Relaxed structures: P42/n Nb3Si(110) on Im-3m W(110)

1 cell of Nb3Si(110) on 11 of W(110), with [001] along [1-13]; the film is strained by +2.6% and +0.9% in the plane and −1.2% along its normal. The learned potential PET-MAD placed the film on the substrate, for up to three pairs of terminations. DFT then relaxed up to 6 Å on each side of the interface, with the rest of the substrate held and the rest of the film rigid, and the same atoms of each slab alone.

The strained slab of P42/n Nb3Si(110) alone (48 Nb and 16 Si atoms), relaxed in r2SCAN+rVV10:
64
Lattice="0.9119 5.1584 0 -14.5901 2.5792 0 0 0 25.6" pbc="T T F"
Nb -2.281 2.499 6.513
Nb -9.156 6.192 6.511
Nb -11.219 3.815 6.686
Nb -3.408 5.441 6.687
Nb -8.287 3.551 6.901
Nb -13.748 4.385 6.855
Nb -0.562 4.683 6.903
Nb -5.979 5.77 6.857
Nb -4.997 3.052 7.689
Nb -11.893 6.603 7.689
Si -2.608 3.873 8.602
Si -9.93 5.014 8.601
Si 0.067 0.42 8.914
Si -7.144 2.183 8.912
Nb -2.541 1.202 8.954
Nb -9.862 2.343 8.952
Nb -0.113 3.16 9.124
Nb -7.341 4.829 9.123
Nb -12.227 4.106 9.524
Nb -4.457 5.512 9.523
Nb -5.189 2.874 10.808
Nb -12.011 6.837 10.806
Nb -2.321 3.618 11.167
Nb -9.577 5.147 11.164
Nb -0.685 0.937 11.324
Nb -8.025 1.959 11.322
Si -3.348 1.109 11.411
Si -10.585 2.688 11.412
Si 0.185 3.463 11.819
Si -7.172 4.452 11.819
Nb -12.374 4.37 12.416
Nb -4.689 5.317 12.418
Nb -9.364 3.74 13.544
Nb -1.635 4.873 13.545
Nb -3.739 2.491 13.634
Nb -10.512 6.705 13.639
Nb -6.367 2.955 13.804
Nb -13.143 7.165 13.807
Nb -0.653 2.203 13.898
Nb -7.522 5.919 13.897
Nb -12.182 4.367 14.986
Nb -4.503 5.256 14.985
Si -2.435 3.603 15.635
Si -9.671 5.21 15.636
Si -7.195 1.77 16.016
Si -14.427 3.409 16.015
Nb -2.466 0.979 16.13
Nb -9.716 2.529 16.129
Nb 0.072 3.465 16.423
Nb -7.27 4.483 16.423
Nb -4.81 2.71 16.499
Nb -11.598 6.861 16.5
Nb -12.524 4.213 17.838
Nb -4.773 5.516 17.842
Nb -2.361 3.661 18.236
Nb -9.623 5.136 18.237
Nb -0.726 0.611 18.428
Nb -7.953 2.278 18.429
Si -3.357 1.226 18.63
Si -10.635 2.606 18.628
Nb -5.233 3.117 19.074
Si 0.04 3.098 19.064
Si -7.177 4.837 19.064
Nb -12.135 6.629 19.074

The interface (48 Nb, 16 Si and 66 W atoms), relaxed in r2SCAN+rVV10:
130
Lattice="0.9119 5.1584 0 -14.5901 2.5792 0 0 0 40.32" pbc="T T F"
W -7.294 1.292 7.456
W -4.559 1.292 7.456
W -1.823 1.292 7.456
W -13.677 3.871 7.456
W -10.942 3.871 7.456
W -8.206 3.871 7.456
W -5.47 3.871 7.456
W -2.735 3.871 7.456
W 0.001 3.872 7.456
W -11.854 6.451 7.456
W -9.118 6.451 7.456
W 0.001 0.001 9.607
W -11.853 2.58 9.607
W -9.118 2.58 9.607
W -6.382 2.58 9.607
W -3.646 2.58 9.607
W -0.911 2.58 9.607
W -12.765 5.16 9.607
W -10.029 5.16 9.607
W -7.294 5.16 9.607
W -4.558 5.16 9.607
W -1.822 5.16 9.607
W -7.295 1.29 11.835
W -4.559 1.29 11.835
W -1.824 1.29 11.835
W -13.678 3.869 11.835
W -10.943 3.869 11.835
W -8.207 3.869 11.835
W -5.471 3.869 11.835
W -2.736 3.869 11.835
W 0 3.869 11.835
W -11.854 6.448 11.835
W -9.119 6.448 11.835
W -11.86 2.589 14.081
W -9.12 2.591 14.068
W -6.392 2.578 14.068
W -3.648 2.567 14.056
W -0.903 2.571 14.073
W -4.565 5.146 14.061
W -12.769 5.164 14.081
W -10.026 5.168 14.076
W -7.294 5.164 14.068
W -1.822 5.151 14.068
W -13.673 7.734 14.078
W -7.29 1.301 16.311
W -4.594 1.265 16.263
W -1.813 1.265 16.297
W -5.496 3.828 16.291
W -2.738 3.827 16.267
W -13.681 3.884 16.342
W -10.935 3.907 16.299
W -8.198 3.878 16.308
W -0.014 3.855 16.327
W -11.842 6.459 16.332
W -9.108 6.474 16.293
W -3.684 2.44 18.401
W -4.589 5.093 18.439
W -11.794 2.67 18.502
W -9.051 2.671 18.487
W -1.918 5.042 18.475
W 0.852 5.092 18.501
W -7.309 5.163 18.485
W -12.754 5.195 18.582
W -9.989 5.256 18.564
W -0.944 2.53 18.686
W -6.365 2.565 18.935
Si -4.464 1.12 20.598
Nb -13.73 3.561 20.712
Si -11.107 6.677 20.742
Nb -3.476 3.575 20.758
Si -8.27 3.952 20.82
Nb -10.897 4.054 20.813
Nb -5.927 5.159 20.808
Nb -1.011 5.409 20.929
Nb -8.494 6.66 20.867
Si -1.096 2.695 21.331
Nb -13.26 6.029 21.927
Nb -6.275 2.566 21.972
Nb -3.279 1.945 23.027
Nb -10.145 5.543 23.061
Nb -12.204 3.079 23.188
Nb -4.383 4.97 23.172
Nb -7.141 5.242 23.313
Nb -0.32 1.133 23.376
Nb -9.076 2.921 23.36
Nb -1.423 4.083 23.468
Nb -6.076 2.483 24.59
Nb -13.002 5.983 24.587
Si -3.608 3.361 25.134
Si -10.952 4.313 25.139
Nb -3.672 0.662 25.629
Si -8.332 1.524 25.551
Si -0.185 5.103 25.551
Nb -10.102 6.868 25.628
Nb -1.184 2.653 25.858
Nb -8.437 4.172 25.856
Nb -13.34 3.507 26.124
Nb -5.562 4.946 26.123
Nb -6.39 2.274 27.491
Nb -13.204 6.292 27.49
Nb -3.519 3.046 27.755
Nb -10.77 4.563 27.751
Nb -1.85 0.346 27.983
Nb -8.278 6.558 27.982
Si -11.768 2.113 28.06
Si -3.62 5.692 28.059
Si -0.999 2.888 28.467
Si -8.355 3.877 28.467
Nb -13.548 3.793 29.041
Nb -5.863 4.737 29.043
Nb -10.55 3.143 30.163
Nb -2.816 4.319 30.164
Nb -4.845 1.954 30.282
Nb -11.643 6.059 30.283
Nb -7.575 2.343 30.474
Nb 0.253 4.059 30.477
Nb -1.769 1.65 30.581
Nb -8.653 5.294 30.579
Nb -13.317 3.73 31.709
Nb -5.618 4.717 31.711
Si -3.535 3.086 32.355
Si -10.802 4.548 32.357
Nb -2.648 5.603 32.555
Nb -9.919 7.039 32.553
Nb -0.959 2.936 32.815
Nb -8.332 3.812 32.817
Si -0.97 0.286 32.893
Nb -5.934 2.128 32.881
Nb -12.719 6.276 32.887
Si -7.43 6.303 32.891

The strained slab of P42/n Nb3Si(110) alone (48 Nb and 16 Si atoms), relaxed in r2SCAN+rVV10:
64
Lattice="0.9119 5.1584 0 -14.5901 2.5792 0 0 0 25.6" pbc="T T F"
Si -4.55 0.941 6.742
Nb -13.822 3.528 6.661
Nb -6.028 5.074 6.657
Si -11.016 6.902 6.739
Nb -3.667 3.431 6.806
Nb -11.041 4.26 6.805
Nb -1.136 5.318 7.1
Nb -8.396 6.78 7.099
Si -1.156 2.663 7.202
Si -8.42 4.124 7.205
Nb -6.36 2.527 7.885
Nb -13.263 6.035 7.885
Nb -3.322 1.94 9.013
Nb -10.21 5.543 9.012
Nb -12.24 3.134 9.128
Nb -4.404 4.901 9.132
Nb -0.331 1.136 9.315
Nb -7.123 5.276 9.316
Nb -9.155 2.908 9.439
Nb -1.429 4.056 9.439
Nb -6.101 2.477 10.582
Nb -13.006 5.995 10.583
Si -3.631 3.357 11.133
Si -10.985 4.312 11.13
Si -8.344 1.519 11.547
Si -0.197 5.098 11.547
Nb -3.685 0.657 11.626
Nb -10.115 6.862 11.625
Nb -1.196 2.647 11.854
Nb -8.45 4.166 11.852
Nb -13.353 3.501 12.121
Nb -5.575 4.94 12.12
Nb -6.402 2.268 13.488
Nb -13.217 6.287 13.486
Nb -10.783 4.557 13.748
Nb -3.531 3.04 13.752
Nb -1.863 0.341 13.98
Nb -8.291 6.552 13.978
Si -11.781 2.107 14.057
Si -3.632 5.686 14.056
Si -1.012 2.882 14.463
Si -8.368 3.871 14.464
Nb -13.56 3.787 15.038
Nb -5.876 4.732 15.039
Nb -10.562 3.137 16.16
Nb -2.828 4.314 16.161
Nb -4.857 1.948 16.279
Nb -11.655 6.053 16.28
Nb -7.588 2.337 16.471
Nb 0.241 4.053 16.473
Nb -1.781 1.645 16.578
Nb -8.666 5.288 16.576
Nb -13.33 3.725 17.706
Nb -5.631 4.712 17.707
Si -3.548 3.081 18.351
Si -10.814 4.543 18.354
Nb -9.932 7.034 18.549
Nb -2.661 5.597 18.552
Nb -0.972 2.93 18.811
Nb -8.344 3.806 18.814
Si -0.983 0.281 18.89
Nb -5.947 2.122 18.878
Nb -12.731 6.27 18.884
Si -7.443 6.297 18.888

The interface (48 Nb, 16 Si and 66 W atoms), relaxed in r2SCAN+rVV10:
130
Lattice="0.9119 5.1584 0 -14.5901 2.5792 0 0 0 40.32" pbc="T T F"
W -7.294 1.292 7.401
W -4.559 1.292 7.401
W -1.823 1.292 7.401
W -13.677 3.871 7.401
W -10.942 3.871 7.401
W -8.206 3.871 7.401
W -5.47 3.871 7.401
W -2.735 3.871 7.401
W 0.001 3.872 7.401
W -11.854 6.451 7.401
W -9.118 6.451 7.401
W 0.001 0.001 9.552
W -11.853 2.58 9.552
W -9.118 2.58 9.552
W -6.382 2.58 9.552
W -3.646 2.58 9.552
W -0.911 2.58 9.552
W -12.765 5.16 9.552
W -10.029 5.16 9.552
W -7.294 5.16 9.552
W -4.558 5.16 9.552
W -1.822 5.16 9.552
W -7.295 1.29 11.78
W -4.559 1.29 11.78
W -1.824 1.29 11.78
W -13.678 3.869 11.78
W -10.943 3.869 11.78
W -8.207 3.869 11.78
W -5.471 3.869 11.78
W -2.736 3.869 11.78
W 0 3.869 11.78
W -11.854 6.448 11.78
W -9.119 6.448 11.78
W -0.005 0.005 14.022
W -11.85 2.595 14.016
W -9.114 2.587 14.014
W -6.389 2.564 14.013
W -3.651 2.561 14.019
W -0.911 2.571 14.023
W -4.558 5.139 14.013
W -1.82 5.144 14.018
W -12.771 5.171 14.012
W -10.027 5.173 14.012
W -7.297 5.155 14.02
W -4.564 1.244 16.227
W -5.486 3.833 16.245
W -2.74 3.809 16.24
W -10.935 3.907 16.225
W -6.396 6.41 16.245
W -11.841 6.505 16.222
W -1.833 1.269 16.279
W -13.676 3.889 16.27
W -8.199 3.889 16.256
W -0.002 3.868 16.261
W -9.107 6.469 16.256
W -6.396 2.509 18.399
W -9.123 2.637 18.41
W -4.585 5.032 18.396
W -1.889 5.003 18.438
W -12.698 5.304 18.386
W -10.01 5.257 18.433
W -0.965 2.497 18.535
W -14.54 2.647 18.509
W -11.799 2.711 18.524
W -3.694 2.424 18.551
W -7.298 5.164 18.827
Si -5.4 3.76 20.421
Si -12.92 4.178 20.523
Si -9.181 6.551 20.494
Nb 0.044 3.837 20.643
Si -2.677 0.833 20.689
Nb -7.678 2.535 20.788
Nb -5.274 1.052 20.857
Nb -11.769 6.739 20.885
Nb -2.808 3.45 21.037
Nb -10.218 4.074 20.957
Nb -0.52 1.357 21.861
Nb -7.397 5.094 21.878
Nb -5.174 3.375 23.027
Nb -12.436 4.826 23.059
Nb -0.287 4.027 23.201
Nb -9.889 6.841 23.188
Nb -3.515 0.647 23.28
Nb -8.079 2.545 23.262
Si -13.364 2.371 23.441
Si -5.225 5.988 23.41
Si -2.669 3.15 23.789
Si -9.996 4.22 23.763
Nb -7.485 5.054 24.55
Nb -0.6 1.478 24.552
Nb -12.192 3.449 25.59
Nb -4.464 4.582 25.591
Nb -6.568 2.2 25.68
Nb -13.341 6.414 25.685
Nb -3.482 1.912 25.944
Nb -9.195 2.664 25.85
Nb -1.382 4.295 25.853
Nb -10.351 5.628 25.943
Nb -0.429 1.47 27.075
Nb -7.335 4.998 27.074
Si -5.305 3.323 27.668
Si -12.538 4.918 27.671
Si -2.682 0.519 28.078
Si -9.125 6.677 28.078
Nb -12.613 2.236 28.156
Nb -4.453 5.862 28.155
Nb -2.785 3.167 28.323
Nb -10.12 4.218 28.326
Nb -7.685 2.513 28.675
Nb 0.087 3.92 28.676
Nb -0.679 1.279 29.968
Nb -7.5 5.258 29.965
Nb -5.012 3.579 30.337
Nb -12.359 4.586 30.338
Nb -10.751 1.91 30.524
Nb -2.582 5.545 30.521
Si -6.096 1.164 30.578
Si -12.548 7.227 30.578
Si -2.542 2.888 30.89
Si -9.801 4.398 30.893
Nb -7.85 2.729 31.778
Nb -0.139 3.774 31.785
Nb -4.578 2.09 32.589
Nb -13.798 3.675 32.619
Nb -6.053 4.909 32.606
Nb -11.449 5.831 32.591
Nb -1.733 1.421 32.831
Nb -8.531 5.502 32.831
Nb -10.549 3.15 32.95
Nb -2.81 4.311 32.953

The strained slab of P42/n Nb3Si(110) alone (48 Nb and 16 Si atoms), relaxed in r2SCAN+rVV10:
64
Lattice="0.9119 5.1584 0 -14.5901 2.5792 0 0 0 25.6" pbc="T T F"
Nb -7.552 2.592 6.522
Si -5.142 3.589 6.537
Nb 0.151 3.611 6.522
Si -12.518 4.427 6.537
Si -1.732 5.431 6.997
Si -9.033 6.686 6.996
Nb -4.384 6.087 7.188
Nb -11.749 6.98 7.187
Nb -2.743 2.989 7.388
Nb -10.058 4.168 7.388
Nb -0.315 1.169 7.734
Nb -7.152 5.046 7.733
Nb -8.094 2.404 9.093
Nb -0.293 3.974 9.094
Nb -5.149 3.202 9.2
Nb -12.393 4.792 9.199
Nb -2.63 5.713 9.484
Nb -9.974 6.731 9.483
Si -5.271 5.844 9.593
Si -12.5 7.51 9.592
Si -2.654 3.094 9.981
Si -10.012 4.041 9.981
Nb -0.603 1.443 10.606
Nb -7.519 4.889 10.605
Nb -12.176 3.348 11.707
Nb -4.448 4.482 11.708
Nb -6.551 2.099 11.797
Nb -13.325 6.313 11.802
Nb -9.179 2.563 11.967
Nb -1.365 4.194 11.971
Nb -3.465 1.811 12.061
Nb -10.334 5.527 12.06
Nb -0.413 1.369 13.193
Nb -7.319 4.898 13.192
Si -5.288 3.223 13.785
Si -12.522 4.817 13.788
Si -1.754 5.577 14.195
Si -9.109 6.577 14.195
Nb -4.436 5.761 14.272
Nb -11.685 7.294 14.273
Nb -2.769 3.066 14.44
Nb -10.103 4.117 14.443
Nb -7.669 2.412 14.793
Nb 0.104 3.819 14.793
Nb -0.663 1.179 16.085
Nb -7.483 5.157 16.082
Nb -4.996 3.478 16.454
Nb -12.343 4.485 16.456
Nb -2.566 5.445 16.638
Nb -9.823 6.967 16.641
Si -5.168 6.222 16.695
Si -12.531 7.126 16.695
Si -2.526 2.787 17.007
Si -9.785 4.297 17.011
Nb -7.834 2.629 17.895
Nb -0.123 3.673 17.902
Nb -4.562 1.99 18.706
Nb -13.781 3.574 18.736
Nb -6.036 4.808 18.723
Nb -11.433 5.73 18.708
Nb -1.717 1.321 18.949
Nb -8.515 5.401 18.948
Nb -10.533 3.049 19.067
Nb -2.794 4.21 19.07
